Relaxed structures: amorphous Zn54In17Ga16Sn13 oxide

A learned potential made each cell by melting and quenching, and DFT then relaxed it at 0 K.

A cell of the glass, with its volume free (Ga7In7O57Sn6Zn24), relaxed in r2SCAN+rVV10:
101
Lattice="10.6534 0 0 0 10.6534 0 0 0 10.6534" pbc="T T T"
O 5.268 0.523 0.047
O 1.972 1.463 0.041
Zn 2.915 7.44 0.022
O 10.176 7.09 0.335
Sn 5.54 4.504 0.383
Zn 1.175 10.303 0.481
O 4.577 8.466 0.661
O 7.479 8.892 0.725
Ga 0.713 2.596 0.815
O 1.15 4.403 0.751
Zn 8.384 2.917 0.92
O 3.828 5.557 0.907
Sn 7.045 0.148 1.041
O 6.809 5.975 1.003
Zn 10.14 5.376 1.117
Ga 6.146 7.725 1.266
In 4.104 1.682 1.504
O 1.989 7.493 1.72
O 8.47 1.207 1.875
O 5.644 3.171 1.938
O 10.626 9.78 1.875
O 8.897 4.338 2.189
Zn 3.252 8.912 2.209
O 2.886 0.162 2.279
Zn 0.138 7.913 2.292
Zn 2.475 5.711 2.354
O 0.384 2.092 2.541
O 5.748 0.281 2.565
Ga 7.674 5.786 2.745
O 6.493 7.491 3.057
Sn 9.967 0.441 3.178
O 9.185 6.823 3.237
O 3.188 2.671 3.437
O 0.982 4.967 3.564
Zn 10.156 3.442 3.729
In 5.238 3.54 3.911
O 3.768 5.347 3.88
Ga 2.697 0.941 4
O 3.781 8.498 3.99
Zn 5.313 9.858 4.046
O 8.521 10 4.117
O 6.628 5.165 4.197
O 0.736 7.922 4.256
Zn 7.88 8.223 4.405
O 1.142 0.086 4.57
In 5.052 6.901 4.638
O 9.535 1.742 4.716
Sn 10.475 6.307 4.84
Sn 2.398 4.181 4.895
Zn 2.119 8.961 5.008
O 6.672 2.479 5.077
O 4.101 0.464 5.152
O 9.583 4.56 5.352
O 6.099 8.589 5.413
Zn 7.732 4.081 5.498
In 7.857 0.767 5.551
O 1.2 2.855 5.741
O 4.102 3.508 5.831
O 9.015 7.384 5.934
Zn 0.32 1.112 6.053
O 1.415 5.608 6.151
Zn 5.088 1.677 6.351
Zn 4.734 9.56 6.624
O 4.393 6.45 6.691
O 2.882 8.907 6.806
O 6.362 0.162 6.859
O 9.29 10.524 7.019
Zn 2.411 6.999 7.122
O 7.197 4.989 7.173
Ga 9.553 8.708 7.154
In 0.158 3.975 7.253
In 5.129 4.572 7.29
O 9.213 2.514 7.646
Zn 8.354 6.38 7.671
O 0.499 8.052 7.72
O 5.926 2.74 7.787
O 0.929 0.833 7.95
Zn 1.6 9.596 8.199
O 1.954 3.479 8.423
Zn 7.739 3.506 8.433
O 9.842 5.369 8.438
Zn 7.065 9.798 8.359
O 3.828 0.724 8.485
Zn 4.985 7.134 8.476
O 8.268 8.2 8.479
O 5.274 8.94 8.596
Ga 2.328 1.724 8.834
Sn 9.618 0.962 8.919
O 2.299 6.49 9.094
O 5.019 5.409 9.221
Zn 0.311 6.738 9.216
Zn 5.417 1.868 9.319
O 7.727 0.492 9.669
Ga 4.217 9.912 9.776
O 10.348 9.966 9.776
In 2.713 4.623 9.966
O 2.474 9.34 9.975
O 7.067 3.415 10.248
O 9.915 2.401 10.349
O 4.133 3.052 10.41
Zn 9.107 8.586 10.353

A cell of the glass, with its volume free (Ga7In7O56Sn6Zn23), relaxed in r2SCAN+rVV10:
99
Lattice="10.5772 0 0 0 10.5772 0 0 0 10.5772" pbc="T T T"
O 9.236 9.464 0.137
Sn 1.463 2.478 0.242
Zn 5.138 0.976 0.337
Zn 6.894 3.592 0.278
O 6.242 9.986 0.441
O 2.334 5.99 0.452
O 4.566 7.71 0.627
Zn 7.937 0.174 0.789
O 7.994 2.086 0.786
O 1.217 8.875 0.898
O 10.411 3.366 1.107
Ga 2.517 10.181 1.139
O 9.963 6.173 1.285
Ga 4.064 3.398 1.516
Zn 5.558 6.336 1.521
O 7.345 7.071 1.534
O 1.466 1.028 1.654
O 5.612 4.39 1.701
Zn 1.087 5.273 1.824
Zn 5.282 9.117 1.84
Zn 2.979 7.325 1.878
O 4.542 1.709 2.04
O 2.32 3.667 2.037
Zn 10.271 9.485 2.055
Sn 9 2.433 2.466
O 8.219 4.368 2.533
O 8.961 0.306 2.604
O 3.418 9.445 2.581
Sn 8.67 6.334 2.85
Zn 1.824 2.206 3.211
O 1.654 6.559 3.22
O 4.271 6.54 3.279
O 9.31 8.286 3.367
O 6.255 8.809 3.374
Ga 6.581 4.161 3.514
O 7.237 2.318 3.611
Zn 5.18 1.668 3.834
O 10.55 2.43 3.799
O 6.942 6.004 4.196
In 7.868 9.746 4.221
O 1.007 9.791 4.326
Ga 2.841 9.905 4.296
Zn 0.432 7.763 4.358
O 3.069 1.265 4.458
O 9.751 5.966 4.523
O 5.116 3.635 4.586
Ga 2.805 5.9 4.596
Sn 5.469 7.482 4.637
O 2.145 4.12 4.961
O 6.128 0.542 5.071
Zn 10.556 0.726 5.053
In 10.557 4.111 5.217
O 4.013 8.945 5.357
Ga 7.505 1.901 5.524
O 8.76 0.436 5.613
O 8.65 3.383 5.584
Zn 8.275 6.61 5.818
O 1.688 7.128 5.79
O 4.33 6.219 5.868
O 6.84 8.339 5.908
Sn 2.761 2.426 6.087
O 0.832 2.044 6.369
In 5.388 4.444 6.57
O 9.43 7.958 6.711
In 5.355 10.144 6.719
O 6.469 2.618 6.986
Zn 3.379 7.571 7.03
O 10.322 5.08 7.099
O 7.19 5.542 7.068
O 3.642 0.95 7.306
Zn 8.501 4.12 7.335
O 3.56 3.634 7.427
Sn 0.438 6.967 7.445
Zn 8.009 8.951 7.53
O 6.996 10.465 8.049
Zn 0.17 2.361 8.132
O 4.34 8.891 8.09
O 2.257 6.578 8.314
O 1.165 8.916 8.433
Zn 2.739 10.124 8.517
Zn 7.419 1.693 8.559
Zn 4.468 2.271 8.573
O 8.999 2.881 8.731
O 5.027 5.278 8.73
Ga 6.653 6.03 8.787
O 7.12 7.782 9.063
O 1.072 3.841 9.319
In 3.015 4.937 9.268
O 10.216 6.702 9.345
O 0.966 1.088 9.411
O 5.939 2.278 9.732
Zn 5.421 8.745 9.685
Zn 0.135 9.956 9.667
In 9.8 4.634 10.041
O 7.754 5.138 10.004
Zn 1.448 7.461 10.067
O 3.529 0 10.267
O 3.422 3.045 10.314
In 8.632 7.474 10.539

A cell of the glass, with its volume free (Ga7In9O58Sn5Zn24), relaxed in r2SCAN+rVV10:
103
Lattice="10.8494 0 0 0 10.8494 0 0 0 10.8494" pbc="T T T"
O 1.627 1.688 0.009
O 4.284 8.198 0.077
Zn 0.096 7.436 0.193
Ga 9.265 4.53 0.842
O 9.954 0.189 1.033
O 4.101 2.196 1.038
O 4.807 5.33 0.977
O 1.978 7.116 0.98
O 2.06 10.086 1.032
Zn 5.564 0.911 1.2
Zn 8.696 9.122 1.237
O 10.071 2.774 1.334
O 6.768 8.255 1.427
O 7.727 5.347 1.549
Zn 1.461 5.36 1.501
Zn 2.549 1.099 1.582
O 10.323 8.27 1.82
Sn 3.225 8.624 1.8
Zn 4.221 3.801 2.166
Zn 5.899 6.558 2.186
O 10.443 5.214 2.343
Zn 0.43 10.015 2.295
In 8.831 1.277 2.506
O 6.758 1.622 2.501
O 4.504 10.261 2.51
Zn 0.532 3.274 2.579
O 2.34 4.09 2.624
Zn 6.265 9.476 2.925
O 8.109 10.094 2.867
O 4.275 7.485 3.092
Zn 0.272 7.392 3.336
O 1.84 8.807 3.357
O 2.137 0.902 3.466
In 8.583 5.342 3.503
O 5.44 4.007 3.596
O 10.289 0.238 3.925
O 8.463 3.169 3.945
O 6.919 6.469 3.863
Ga 3.648 0.032 4.06
Sn 6.511 2.464 4.341
O 0.618 3.021 4.473
Zn 1.991 4.465 4.53
O 1.302 6.258 4.661
Ga 0.757 1.185 4.788
O 4.729 1.392 4.795
O 9.878 7.885 4.805
In 8.803 9.652 4.807
In 2.937 7.762 4.883
O 6.594 9.217 4.955
Zn 4.947 4.873 5.23
Ga 6.309 7.442 5.239
O 7.432 0.9 5.388
Zn 9.848 3.477 5.457
O 9.4 5.326 5.51
O 3.795 9.722 5.507
O 4.608 6.742 5.776
O 3.307 4.011 5.857
Zn 5.709 10.637 6.025
O 6.351 3.637 6.131
O 1.749 0.806 6.283
Sn 10.834 6.836 6.309
O 10.126 1.942 6.516
In 3.486 1.996 6.528
Zn 7.737 5.012 6.538
O 1.542 8.182 6.49
Ga 8.571 1.033 6.846
O 7.057 6.798 6.788
O 9.041 10.097 6.929
Zn 2.334 9.819 7.01
O 5.1 1.024 7.444
O 0.699 5.299 7.434
Zn 2.568 4.816 7.496
O 9.625 7.502 7.817
Zn 0.698 1.721 7.927
Zn 6.052 2.688 7.928
In 5.335 6.99 7.902
O 2.37 2.856 8.138
O 7.754 1.761 8.293
O 8.119 4.685 8.37
O 5.623 8.965 8.433
O 3.627 6.079 8.477
O 2.837 10.641 8.635
Sn 9.776 9.344 8.679
Zn 4.7 10.671 8.96
O 10.664 0.32 9.104
Ga 8.691 3.113 9.07
Zn 8.519 6.487 9.054
Zn 0.419 4.79 9.273
O 10.491 2.926 9.363
O 5.123 3.542 9.381
O 0.526 8.617 9.624
O 6.577 6.647 9.718
Zn 1.636 10.174 9.996
In 3.184 2.914 10.072
O 8.367 8.905 10.073
O 9.977 5.775 10.415
Sn 6.267 8.681 10.369
O 2.016 4.685 10.499
In 3.442 6.312 10.49
In 6.414 4.679 10.635
O 5.812 10.661 10.553
Ga 10.647 1.509 10.723
O 8.012 3.358 10.759

A cell of the glass, with its volume free (Ga7In7O57Sn6Zn24), relaxed in r2SCAN+rVV10:
101
Lattice="10.9053 0 0 0 10.9053 0 0 0 10.9053" pbc="T T T"
Ga 7.959 0.441 0.009
O 8.713 9.677 0.123
O 9.187 1.863 0.213
O 1.453 0.577 0.385
In 10.504 4.519 0.541
Zn 7.946 7.796 0.487
In 2.237 2.533 0.771
Ga 2.53 6.135 0.82
O 6.224 6.752 0.797
O 6.402 0.501 0.898
Zn 6.753 4.729 0.927
O 0.67 6.25 0.858
O 3.13 4.431 1.011
O 3.972 9.626 1.082
Zn 5.162 1.882 1.359
O 8.659 4.416 1.637
O 0.396 3.168 2.001
O 8.996 7.238 2.001
Zn 0.885 10.679 1.953
Zn 5.66 10.163 2.075
Zn 9.413 2.582 2.16
O 5.766 3.563 2.172
Ga 10.783 7.223 2.24
O 3.468 2.098 2.398
O 3.31 6.854 2.412
O 0.865 8.719 2.495
Zn 5.405 7.107 2.556
Zn 3.204 8.885 2.744
Zn 3.978 4.074 2.809
Zn 8.272 5.749 3.026
O 8.216 1.645 3.199
O 5.189 8.828 3.362
O 2.351 10.519 3.419
O 10.625 0.005 3.498
O 5.478 0.722 3.525
Zn 6.589 2.536 3.613
O 6.368 5.879 3.61
O 0.49 6.077 3.669
Zn 0.907 3.767 3.774
Ga 2.331 6.456 3.989
Ga 8.939 0.319 4.174
Sn 3.533 1.041 4.19
O 2.724 4.682 4.238
O 7.879 9.748 4.312
Sn 0.8 9.479 4.513
O 1.953 2.208 4.751
O 2.368 8.102 4.768
O 10.289 3.272 4.91
O 8.654 5.791 4.94
In 5.968 10.027 5.005
O 4.54 2.581 5.168
O 7.074 3.571 5.328
Zn 10.532 6.423 5.414
O 10.329 8.3 5.367
Sn 6.574 5.918 5.578
Zn 0.347 1.643 5.679
O 4.148 10.646 5.732
Zn 8.545 8.709 5.803
O 9.623 0.6 5.889
Sn 8.937 4.061 6.13
O 4.691 5.504 6.08
O 6.634 7.94 6.128
In 3.007 3.551 6.16
O 1.374 10.428 6.169
Ga 5.957 2.414 6.342
O 6.798 0.788 6.354
Zn 3.021 9.29 6.418
O 10.435 5.267 6.986
O 7.626 5.347 7.293
O 1.338 2.305 7.359
Sn 8.48 0.713 7.52
O 3.036 7.807 7.52
Ga 3.832 6.212 7.56
O 8.236 9.564 7.623
O 8.89 2.723 7.666
O 2.526 4.869 7.686
Zn 1.224 0.398 7.897
O 5.259 3.135 7.854
In 6.555 8.257 8.235
In 0.669 4.034 8.329
Zn 9.393 6.26 8.509
Zn 6.243 4.76 8.57
O 10.245 0.256 8.725
O 5.323 6.468 8.699
O 10.889 7.632 8.837
O 2.291 10.065 8.947
Zn 1.825 8.032 8.998
O 7.367 1.037 9.217
In 9.632 9.146 9.227
Zn 5.674 2.111 9.448
O 8.121 7.472 9.422
O 9.754 4.647 9.53
O 5.257 9.255 9.536
Zn 8.469 3.119 9.602
O 0.872 3.133 10.201
O 6.705 3.742 10.156
Sn 3.717 10.426 10.24
Zn 10.868 1.303 10.268
O 4.11 1.497 10.446
O 2.992 7.209 10.354
Zn 4.885 7.45 10.441

A cell of the glass, with its volume free (Ga7In7O57Sn6Zn24), relaxed in r2SCAN+rVV10:
101
Lattice="10.6484 0 0 0 10.6484 0 0 0 10.6484" pbc="T T T"
O 4.842 6.471 0.224
O 7.048 4.212 0.3
Sn 8.828 8.465 0.347
Sn 1.226 9.205 0.472
In 3.688 1.139 0.708
Ga 0.086 6.144 0.665
Sn 8.712 3.187 0.923
O 1.704 5.284 0.906
Zn 5.521 3.29 1.058
Zn 6.592 6.061 1.08
O 1.825 0.308 1.243
O 4.48 9.739 1.327
O 7.261 9.131 1.401
O 10.033 9.725 1.379
O 10.572 2.441 1.505
Zn 3.548 5.744 1.488
Sn 6.346 0.25 1.779
O 7.986 1.484 1.901
O 2.708 2.665 1.909
Ga 1.25 3.709 1.873
O 9.646 6.985 1.917
O 1.679 8.231 2.179
O 5.101 1.779 2.272
Zn 9.651 0.767 2.47
O 4.872 4.545 2.557
O 8.623 4.209 2.687
O 6.783 6.521 2.948
Zn 3.55 8.883 2.86
Zn 1.661 0.661 3.203
O 3.866 6.964 3.184
Zn 7.032 8.436 3.224
In 10.541 8.461 3.309
Zn 8.725 6.023 3.429
O 1.135 4.725 3.459
In 3.836 3.027 3.647
O 6.019 10.015 3.672
Zn 2.217 6.286 4
O 10.544 10.527 3.968
Zn 8.146 3.122 4.173
Sn 5.337 5.8 4.175
O 8.686 8.032 4.189
O 2.805 9.939 4.331
O 2.258 1.956 4.528
O 7.768 1.366 4.636
O 10.022 2.616 4.871
Ga 0.148 4.245 4.936
O 3.643 4.915 4.927
O 0.95 7.437 4.946
O 4.842 1.849 5.179
O 6.622 4.403 5.215
O 9.559 5.588 5.27
Zn 9.251 0.353 5.448
Sn 6.303 0.387 5.455
Ga 3.347 0.682 5.528
O 5.746 7.31 5.534
Zn 1.487 9.28 5.731
Zn 7.6 8.094 5.797
Zn 0.709 1.941 6.2
Ga 10.262 7.082 6.401
O 7.663 9.89 6.352
Zn 5.658 3.193 6.482
O 1.136 3.946 6.54
O 4.733 10.258 6.548
Zn 7.812 5.254 6.573
O 1.929 0.567 6.714
Zn 2.897 4.756 6.695
O 10.464 8.953 6.768
In 4.545 8.106 7.013
O 8.497 7.042 7.149
O 9.756 0.993 7.27
O 2.553 8.66 7.3
O 6.588 1.652 7.39
O 4.19 3.632 7.615
O 8.78 4.067 7.846
O 0.618 6.308 7.871
O 3.491 6.292 7.926
Zn 8.365 2.13 8.106
O 6.501 5.739 8.187
Ga 9.82 9.995 8.153
Zn 2.275 10.341 8.384
In 0.118 4.292 8.459
Ga 2.013 7.328 8.504
Zn 7.275 7.717 8.582
In 5.646 0.26 8.668
O 5.55 8.754 8.793
Zn 3.148 2.665 8.919
In 4.816 5.118 9.149
O 3.609 0.754 9.248
O 1.294 2.822 9.25
O 8.45 9.36 9.212
Zn 7.996 5.123 9.379
O 0.592 10.349 9.442
O 9.042 2.069 9.926
O 2.654 8.33 9.963
Zn 0.26 1.529 10.243
O 0.051 7.703 10.266
O 4.146 3.599 10.384
O 9.806 4.775 10.444
O 7.763 6.9 10.371
O 5.931 0.986 10.578
Zn 4.595 8.39 10.552

A cell of the glass, with its volume free (Ga7In7O56Sn6Zn23), relaxed in r2SCAN+rVV10:
99
Lattice="10.7851 0 0 0 10.7851 0 0 0 10.7851" pbc="T T T"
O 7.402 7.594 0.19
O 9.609 5.308 0.372
O 8.055 10.56 0.426
O 9.877 1.983 0.502
O 5.186 9.313 0.523
In 2.895 2.573 0.556
O 4.737 6.657 0.607
Sn 4.967 0.397 1.046
Zn 3.081 7.637 0.971
Sn 9.149 7.222 1.12
In 0.795 5.054 1.167
In 7.645 4.254 1.542
Zn 4.316 4.993 1.525
O 1.02 0.036 1.617
Zn 5.984 7.913 1.654
O 2.568 4.171 1.913
O 3.788 1.537 2.224
Zn 7.9 10.599 2.341
O 8.16 2.51 2.483
O 5.856 4.571 2.536
O 8.835 8.689 2.487
Zn 10.514 9.657 2.537
In 10.273 2.017 2.569
O 8.327 5.959 2.614
O 0.188 6.665 2.634
O 6.078 0.027 2.71
O 0.073 4.038 2.903
O 3.094 7.568 2.9
Zn 2.086 0.08 3.368
O 9.416 0.353 3.503
O 6.169 7.618 3.562
Zn 2.198 3.565 3.738
O 1.262 1.844 3.803
Ga 1.452 7.593 3.771
Zn 4.861 0.989 3.891
Sn 9.781 5.409 3.914
O 0.913 9.306 4
Zn 5.836 5.712 4.057
Zn 4.431 8.527 4.059
Zn 7.408 2.694 4.242
Zn 8.026 8.076 4.212
O 3.687 10.287 4.292
O 5.673 2.357 4.841
O 3.445 4.538 4.807
O 8.771 3.974 4.859
Ga 9.322 0.14 5.341
O 1.433 6.529 5.305
O 9.417 6.817 5.263
O 8.38 9.404 5.6
Zn 1.303 1.885 5.808
O 5.794 5.04 5.86
O 4.525 7.756 5.899
O 8.113 1.506 5.96
O 3.191 1.818 6.104
Sn 4.486 3.348 6.118
Zn 3.679 10.717 6.232
In 3.239 6.183 6.296
O 10.763 0.569 6.36
O 0.532 3.519 6.549
O 5.664 10.373 6.468
In 9.303 3.121 6.725
Zn 0.051 6.415 6.651
Ga 5.822 8.591 6.93
Zn 9.01 8.236 6.973
Ga 6.723 0.937 7.125
O 7.269 7.437 7.058
Ga 6.879 5.634 7.21
O 2.676 9.884 7.549
O 5.769 2.513 7.56
O 3.358 4.426 7.588
O 8.419 4.795 7.64
Zn 0.807 10.117 7.578
O 10.753 8.278 7.76
Zn 1.483 4.075 8.124
O 2.763 7.01 8.295
O 0.215 5.631 8.452
O 7.483 0.336 8.702
O 5.759 5.439 8.709
O 9.425 2.51 8.786
O 5.525 8.581 8.787
Zn 3.611 8.861 8.8
O 0.61 0.234 9.375
In 5.736 3.403 9.408
Zn 9.24 4.643 9.365
Zn 3.54 5.533 9.386
Sn 0.949 7.343 9.375
Ga 0.116 1.934 9.735
Zn 5.946 6.935 9.857
O 1.349 3.272 10.006
Zn 6.855 9.567 10
Sn 8.086 1.532 10.285
O 7.621 3.633 10.336
O 2.303 8.757 10.32
O 3.29 0.674 10.544
O 4.139 4.016 10.497
O 6.019 1.675 10.708
O 1.988 6.173 10.723
O 10.473 8.088 10.746
Ga 1.709 10.448 10.737
